Relaxed structures: Fm-3m TaC(100) on Cc BiScO3(010)

9 cells of TaC(100) on 1 of BiScO3(010), with [011] along [100]; the film is strained by +4.4% and +0.8% in the plane and −0.6% along its normal. The learned potential PET-MAD placed the film on the substrate, for up to three pairs of terminations. DFT then relaxed up to 6 Å on each side of the interface, with the rest of the substrate held and the rest of the film rigid, and the same atoms of each slab alone.

The interface (28 Bi, 54 C, 84 O, 28 Sc and 54 Ta atoms), relaxed in r2SCAN+rVV10:
248
Lattice="9.8554 0 0 3.1643 9.5394 0 0 0 46.08" pbc="T T F"
O 7.744 7.409 6.75
O 2.59 7.514 6.8
O 6.696 0.191 7.084
O 5.26 9.184 7.114
O 3.398 2.335 7.546
Bi 4.428 7.354 7.638
Bi 7.872 9.281 7.597
O 6.529 4.521 7.798
Sc 11.245 8.618 7.938
Sc 7.896 6.057 8.124
Sc 1.803 1.287 8.197
Bi 7.828 2.641 8.34
Sc 4.739 3.571 8.264
O 9.546 0.689 8.439
Bi 11.278 4.926 8.462
O 10.018 6.947 8.536
O 9.033 4.473 8.941
O 5.853 2.31 9.341
O 3.651 4.884 9.276
O 1.302 2.957 9.457
O 3.156 7.679 9.53
O 7.553 7.339 9.691
O 2.153 0.262 9.908
O 10.587 9.199 9.956
Bi 9.796 0.09 10.499
O 8.321 2.323 10.504
O 11.109 5.437 10.582
Bi 9.661 7.333 10.648
Sc 9.81 3.663 10.912
Sc 3.261 6.061 10.949
Sc 6.537 1.275 11.003
Sc 6.406 8.463 11.035
Bi 3.117 2.504 11.279
O 4.633 0.48 11.39
Bi 6.526 4.78 11.377
O 5.16 6.797 11.427
O 1.119 2.531 12.216
O 3.684 4.45 12.205
O 8.568 4.82 12.183
O 6.078 2.873 12.26
O 2.702 7.301 12.637
O 7.661 7.643 12.593
O 5.266 9.22 12.648
O 6.986 0.05 12.67
Bi 4.948 0.025 13.524
O 3.53 2.054 13.474
O 6.171 5.288 13.477
Bi 4.718 7.301 13.54
Sc 4.845 3.665 13.845
Sc 1.598 1.283 13.883
Sc 8.108 6.053 13.866
Sc 11.355 8.434 13.903
Bi 8.063 2.531 14.208
Bi 1.602 4.795 14.225
O 9.517 0.518 14.271
O 10.04 6.824 14.274
O 6.047 2.531 15.112
O 8.611 4.45 15.1
O 3.641 4.82 15.078
O 1.151 2.873 15.156
O 7.629 7.301 15.532
O 2.733 7.643 15.488
O 10.193 9.22 15.544
O 2.059 0.05 15.566
Bi 0.02 0.025 16.419
O 8.457 2.054 16.37
O 11.099 5.288 16.373
Bi 9.646 7.301 16.436
Sc 9.773 3.665 16.741
Sc 6.526 1.283 16.778
Sc 3.18 6.053 16.761
Sc 6.427 8.434 16.799
Bi 3.136 2.531 17.104
Bi 6.53 4.795 17.12
O 4.589 0.518 17.167
O 5.112 6.824 17.17
O 1.119 2.531 18.007
O 3.684 4.45 17.996
O 8.568 4.82 17.974
O 6.078 2.873 18.051
O 2.702 7.301 18.428
O 7.661 7.643 18.384
O 5.266 9.22 18.439
O 6.986 0.05 18.461
Bi 4.948 0.025 19.315
O 3.53 2.054 19.266
O 6.171 5.288 19.268
Bi 4.718 7.301 19.331
Sc 4.845 3.665 19.636
Sc 1.598 1.283 19.674
Sc 8.108 6.053 19.657
Sc 11.355 8.434 19.695
Bi 8.063 2.531 19.999
Bi 1.602 4.795 20.016
O 9.517 0.518 20.062
O 10.04 6.824 20.065
O 6.047 2.531 20.903
O 1.151 2.873 20.947
O 8.611 4.45 20.892
O 3.641 4.82 20.87
O 10.202 9.223 21.238
O 2.6 7.617 21.328
O 7.645 7.277 21.365
O 2.099 0.288 21.484
O 8.472 2.04 22.103
O 11.092 5.263 22.178
Bi 9.724 7.311 22.18
Bi 9.608 0.042 22.289
O 4.588 0.53 22.475
Sc 6.432 1.211 22.491
Sc 9.695 3.714 22.565
Sc 3.176 6.028 22.579
Sc 6.546 8.466 22.606
Bi 2.817 2.034 22.689
Bi 6.253 4.745 22.98
O 5.026 7.071 22.954
O 4.107 4.521 23.747
O 0.942 2.5 23.845
O 6.306 2.787 23.83
O 8.529 4.913 23.823
O 7.626 0.017 23.882
O 2.447 0.383 24.246
O 2.548 7.219 24.207
O 7.665 7.898 24.356
Bi 4.59 7.434 25.129
O 6.147 5.594 25.181
Bi 7.775 1.888 25.316
Sc 8.099 6.202 25.269
Bi 4.411 0.323 25.525
Sc 11.232 8.256 25.535
Sc 1.353 1.466 25.726
Sc 4.742 4.107 25.681
Bi 11.357 4.691 25.693
O 3.061 2.859 26.102
O 9.977 6.503 26.057
O 12.947 9.445 26.075
O 9.909 3.015 26.236
O 3.492 5.803 26.214
O 6.666 0.015 26.257
O 6.278 2.975 26.345
C 1.577 4.628 28.114
C 4.843 7.75 28.147
C 1.602 1.38 28.164
C 8.179 1.447 28.218
Ta 9.652 3.038 28.246
C 4.876 4.562 28.231
C 8.131 4.624 28.163
C 8.098 7.768 28.151
C 11.416 7.803 28.166
Ta 3.181 9.332 28.219
C 4.885 1.407 28.266
Ta 3.243 2.868 28.274
Ta 6.495 3.08 28.317
Ta 3.346 6.155 28.274
Ta 9.713 6.309 28.258
Ta 6.478 9.227 28.311
Ta 9.717 9.466 28.297
Ta 6.502 6.156 28.409
Ta 1.593 1.457 30.406
C 3.208 2.984 30.427
C 9.81 3.006 30.428
Ta 1.584 4.604 30.391
C 3.196 6.176 30.427
C 6.491 6.181 30.434
C 9.787 6.194 30.411
Ta 11.41 7.748 30.416
C 6.435 9.349 30.441
C 3.154 9.369 30.41
Ta 4.862 1.407 30.472
Ta 8.201 1.375 30.454
C 6.513 3.012 30.477
Ta 4.777 4.548 30.469
Ta 8.218 4.578 30.467
Ta 4.749 7.811 30.458
Ta 8.18 7.805 30.458
C 9.742 9.375 30.458
Ta 3.228 2.986 32.616
Ta 6.519 3.025 32.642
Ta 9.793 3.014 32.629
C 1.574 4.595 32.633
Ta 3.212 6.176 32.616
Ta 6.485 6.175 32.621
Ta 9.759 6.192 32.608
Ta 6.44 9.333 32.624
Ta 3.171 9.359 32.625
Ta 9.732 9.378 32.633
C 1.61 1.407 32.654
C 4.902 1.407 32.675
C 8.185 1.417 32.666
C 4.859 4.591 32.671
C 8.143 4.598 32.67
C 4.822 7.762 32.663
C 8.108 7.77 32.662
C 11.393 7.775 32.652
Ta 1.615 1.412 34.857
Ta 4.9 1.412 34.857
Ta 8.185 1.412 34.857
C 3.237 3.002 34.857
C 6.522 3.002 34.857
C 9.808 3.002 34.857
Ta 1.575 4.592 34.857
Ta 4.86 4.592 34.857
Ta 8.145 4.592 34.857
C 3.197 6.182 34.857
C 6.482 6.182 34.857
C 9.767 6.182 34.857
Ta 4.82 7.772 34.857
Ta 8.105 7.772 34.857
Ta 11.39 7.772 34.857
C 3.157 9.362 34.857
C 6.442 9.362 34.857
C 9.727 9.362 34.857
Ta 3.239 3.001 37.017
Ta 6.524 3.001 37.017
Ta 9.809 3.001 37.017
Ta 3.198 6.181 37.017
Ta 6.483 6.181 37.017
Ta 9.768 6.181 37.017
Ta 3.158 9.361 37.017
Ta 6.443 9.361 37.017
Ta 9.728 9.361 37.017
C 1.616 1.412 37.088
C 4.901 1.412 37.088
C 8.187 1.412 37.088
C 1.576 4.592 37.088
C 4.861 4.592 37.088
C 8.146 4.592 37.088
C 4.821 7.772 37.088
C 8.106 7.772 37.088
C 11.391 7.772 37.088
Ta 1.619 1.415 39.131
Ta 4.904 1.415 39.131
Ta 8.189 1.415 39.131
Ta 1.578 4.595 39.131
Ta 4.864 4.595 39.131
Ta 8.149 4.595 39.131
Ta 4.823 7.775 39.131
Ta 8.108 7.775 39.131
Ta 11.393 7.775 39.131
C 3.24 3.003 39.339
C 6.525 3.003 39.339
C 9.81 3.003 39.339
C 3.2 6.183 39.339
C 6.485 6.183 39.339
C 9.77 6.183 39.339
C 3.16 9.363 39.339
C 6.445 9.363 39.339
C 9.73 9.363 39.339

The strained slab of Fm-3m TaC(100) alone (54 C and 54 Ta atoms), relaxed in r2SCAN+rVV10:
108
Lattice="9.8554 0 0 3.1643 9.5394 0 0 0 25.6" pbc="T T F"
C 1.602 1.394 7.226
C 4.887 1.394 7.226
C 8.172 1.394 7.226
C 1.562 4.573 7.226
C 4.847 4.573 7.226
C 8.132 4.573 7.226
C 4.807 7.753 7.226
C 8.092 7.753 7.226
C 11.377 7.753 7.226
Ta 3.224 2.984 7.413
Ta 6.51 2.984 7.413
Ta 9.795 2.984 7.413
Ta 3.184 6.163 7.413
Ta 6.469 6.163 7.413
Ta 9.754 6.163 7.413
Ta 3.144 9.343 7.413
Ta 6.429 9.343 7.413
Ta 9.714 9.343 7.413
Ta 1.602 1.394 9.521
Ta 4.887 1.394 9.521
Ta 8.172 1.394 9.521
C 3.224 2.983 9.467
C 6.51 2.983 9.467
C 9.795 2.983 9.467
Ta 1.562 4.574 9.521
Ta 4.847 4.574 9.521
Ta 8.132 4.574 9.521
C 3.184 6.163 9.467
C 6.469 6.163 9.467
C 9.755 6.163 9.467
Ta 4.807 7.753 9.521
Ta 8.092 7.753 9.521
Ta 11.377 7.753 9.521
C 3.144 9.343 9.467
C 6.429 9.343 9.467
C 9.714 9.343 9.467
C 1.602 1.395 11.715
C 4.887 1.395 11.715
C 8.172 1.395 11.715
Ta 3.224 2.985 11.673
Ta 6.51 2.985 11.673
Ta 9.795 2.985 11.673
C 1.562 4.575 11.715
C 4.847 4.575 11.715
C 8.132 4.575 11.715
Ta 3.184 6.164 11.673
Ta 6.469 6.164 11.673
Ta 9.755 6.164 11.673
C 4.806 7.755 11.715
C 8.092 7.755 11.715
C 11.377 7.755 11.715
Ta 3.144 9.344 11.673
Ta 6.429 9.344 11.673
Ta 9.714 9.344 11.673
Ta 1.602 1.394 13.901
Ta 4.887 1.394 13.901
Ta 8.173 1.394 13.901
C 3.225 2.984 13.901
C 6.51 2.984 13.901
C 9.795 2.984 13.901
Ta 1.562 4.574 13.901
Ta 4.847 4.574 13.901
Ta 8.132 4.574 13.901
C 3.184 6.163 13.901
C 6.47 6.163 13.901
C 9.755 6.163 13.901
Ta 4.807 7.753 13.901
Ta 8.092 7.753 13.901
Ta 11.377 7.753 13.901
C 3.144 9.343 13.901
C 6.429 9.343 13.901
C 9.714 9.343 13.901
C 1.603 1.393 16.133
C 4.889 1.393 16.133
C 8.174 1.393 16.133
Ta 3.226 2.982 16.062
Ta 6.511 2.982 16.062
Ta 9.796 2.982 16.062
C 1.563 4.573 16.133
C 4.848 4.573 16.133
C 8.133 4.573 16.133
Ta 3.185 6.162 16.062
Ta 6.471 6.162 16.062
Ta 9.756 6.162 16.062
C 4.808 7.753 16.133
C 8.093 7.753 16.133
C 11.378 7.753 16.133
Ta 3.145 9.342 16.062
Ta 6.43 9.342 16.062
Ta 9.716 9.342 16.062
Ta 1.606 1.397 18.176
Ta 4.891 1.397 18.176
Ta 8.176 1.397 18.176
Ta 1.566 4.577 18.176
Ta 4.851 4.577 18.176
Ta 8.136 4.577 18.176
Ta 4.811 7.756 18.176
Ta 8.096 7.756 18.176
Ta 11.381 7.756 18.176
C 3.227 2.985 18.384
C 6.513 2.985 18.384
C 9.798 2.985 18.384
C 3.187 6.165 18.384
C 6.472 6.165 18.384
C 9.757 6.165 18.384
C 3.147 9.345 18.384
C 6.432 9.345 18.384
C 9.717 9.345 18.384
